Relaxed surfaces of PrZn2Ga2 (I4/mmm)

Miller indices refer to the conventional cell with roughly a = 4.2 Å, c = 10.7 Å. A slab's termination, or an adsorbate's site, needn't be the most stable one. Unless it was free, the lattice is the bulk crystal's, which may come from another functional.

A (103) slab (12 Ga, 6 Pr and 12 Zn atoms), relaxed in r2SCAN:
30
Lattice="4.2296 0 0 -2.1148 8.2685 0 0 0 30.4782" pbc="T T F"
Zn 2.112 1.747 8.105
Ga -0.004 7.432 8.154
Ga -0.003 2.929 8.508
Pr 2.111 5.224 8.617
Zn -0.004 0.322 8.913
Zn -0.002 6.655 10.641
Ga -0.002 4.113 10.732
Pr 2.112 1.77 11.195
Ga 2.113 7.675 11.467
Zn 2.113 5.121 11.855
Zn -0.001 3.477 13.197
Ga -0.001 0.942 13.473
Pr -0.001 6.808 13.916
Ga 2.114 4.396 14.271
Zn 2.113 1.858 14.549
Zn 0.001 0.231 15.93
Ga 2.116 5.961 16.208
Pr 0.001 3.549 16.562
Ga 2.116 1.146 17.005
Zn 0.001 6.88 17.281
Zn 2.117 5.235 18.623
Ga 2.116 2.681 19.012
Pr 0.003 0.318 19.283
Ga 0.002 6.244 19.746
Zn 0.002 3.701 19.837
Zn 2.119 1.766 21.565
Pr 2.118 5.133 21.861
Ga 0.003 7.428 21.97
Ga 0.004 2.924 22.324
Zn 0.003 0.341 22.373

A (112) slab (12 Ga, 6 Pr and 12 Zn atoms), relaxed in r2SCAN:
30
Lattice="5.9815 0 0 0 6.0878 0 0 0 29.8057" pbc="T T F"
Ga 0 3.405 7.86
Zn 1.675 1.606 8.341
Zn 4.306 1.606 8.341
Pr 2.991 4.588 8.398
Ga 0 5.773 8.667
Ga 2.991 2.163 10.471
Zn 1.419 0.188 10.844
Zn 4.563 0.188 10.844
Pr 0 3.239 11.07
Ga 2.991 4.379 11.606
Ga 0 0.565 12.945
Pr 2.991 1.67 13.597
Zn 1.507 4.729 13.64
Zn 4.474 4.729 13.64
Ga 0 2.738 14.181
Ga 2.991 5.24 15.625
Pr 0 0.22 16.209
Zn 1.483 3.25 16.166
Zn 4.498 3.25 16.166
Ga 2.991 1.326 16.861
Ga 0 3.6 18.2
Pr 2.991 4.739 18.735
Zn 1.572 1.703 18.962
Zn 4.409 1.703 18.962
Ga 0 5.815 19.334
Ga 2.991 2.205 21.139
Pr 0 3.39 21.408
Zn 1.316 0.284 21.465
Zn 4.666 0.284 21.465
Ga 2.991 4.574 21.946

A (101) slab (16 Ga, 8 Pr and 16 Zn atoms), relaxed in r2SCAN:
40
Lattice="4.2296 0 0 0 11.4174 0 0 0 31.2746" pbc="T T F"
Pr 0 0.255 8.052
Zn 2.115 2.455 8.749
Zn 0 8.318 9.03
Ga 2.115 9.595 8.994
Ga 0 3.647 9.091
Ga 0 5.99 10.019
Ga 2.115 0.387 10.28
Zn 2.115 7.407 10.55
Zn 0 1.725 10.84
Pr 2.115 4.151 11.685
Pr 0 9.908 11.767
Zn 0 6.59 12.536
Zn 2.115 0.915 12.771
Ga 2.115 7.895 13.119
Ga 0 2.243 13.272
Ga 0 4.554 14.126
Ga 2.115 10.195 14.13
Zn 2.115 5.844 14.64
Zn 0 0.117 14.669
Pr 0 8.241 15.578
Pr 2.115 2.618 15.696
Zn 0 5.015 16.635
Zn 2.115 10.742 16.606
Ga 0 0.663 17.144
Ga 2.115 6.305 17.148
Ga 2.115 8.616 18.003
Ga 0 2.964 18.156
Zn 0 9.944 18.504
Zn 2.115 4.269 18.739
Pr 2.115 0.951 19.508
Pr 0 6.708 19.589
Zn 2.115 9.133 20.434
Zn 0 3.451 20.725
Ga 0 10.472 20.995
Ga 2.115 4.869 21.256
Zn 2.115 2.54 22.245
Ga 2.115 7.212 22.183
Ga 0 1.264 22.281
Zn 0 8.404 22.525
Pr 2.115 10.604 23.223

A (110) slab (20 Ga, 10 Pr and 20 Zn atoms), relaxed in r2SCAN:
50
Lattice="5.9815 0 0 0 10.605 0 0 0 30.5138" pbc="T T F"
Zn 1.495 2.651 8.074
Zn 4.486 2.651 8.074
Ga 2.991 0.965 9.042
Ga 0 4.337 9.042
Pr 2.991 5.5 9.304
Ga 0 6.788 9.303
Ga 2.991 9.12 9.303
Pr 0 10.408 9.304
Zn 1.495 2.651 10.686
Zn 4.486 2.651 10.686
Zn 1.495 7.954 10.9
Zn 4.486 7.954 10.9
Ga 0 1.267 12.216
Ga 2.991 4.035 12.216
Pr 2.991 0.021 12.27
Pr 0 5.282 12.27
Ga 2.991 6.502 12.309
Ga 0 9.406 12.309
Zn 1.495 2.651 13.749
Zn 4.486 2.651 13.749
Zn 1.495 7.954 13.774
Zn 4.486 7.954 13.774
Ga 2.991 1.241 15.249
Ga 0 4.061 15.249
Pr 0 0 15.257
Pr 2.991 5.303 15.257
Ga 0 6.544 15.265
Ga 2.991 9.364 15.265
Zn 1.495 2.651 16.739
Zn 4.486 2.651 16.739
Zn 1.495 7.954 16.765
Zn 4.486 7.954 16.765
Ga 0 1.199 18.205
Ga 2.991 4.103 18.205
Pr 0 5.323 18.243
Pr 2.991 10.584 18.243
Ga 2.991 6.57 18.298
Ga 0 9.338 18.298
Zn 1.495 2.651 19.614
Zn 4.486 2.651 19.614
Zn 1.495 7.954 19.828
Zn 4.486 7.954 19.828
Pr 0 0.198 21.209
Ga 2.991 1.485 21.211
Ga 0 3.817 21.211
Pr 2.991 5.105 21.209
Ga 0 6.268 21.472
Ga 2.991 9.64 21.472
Zn 1.495 7.954 22.439
Zn 4.486 7.954 22.439
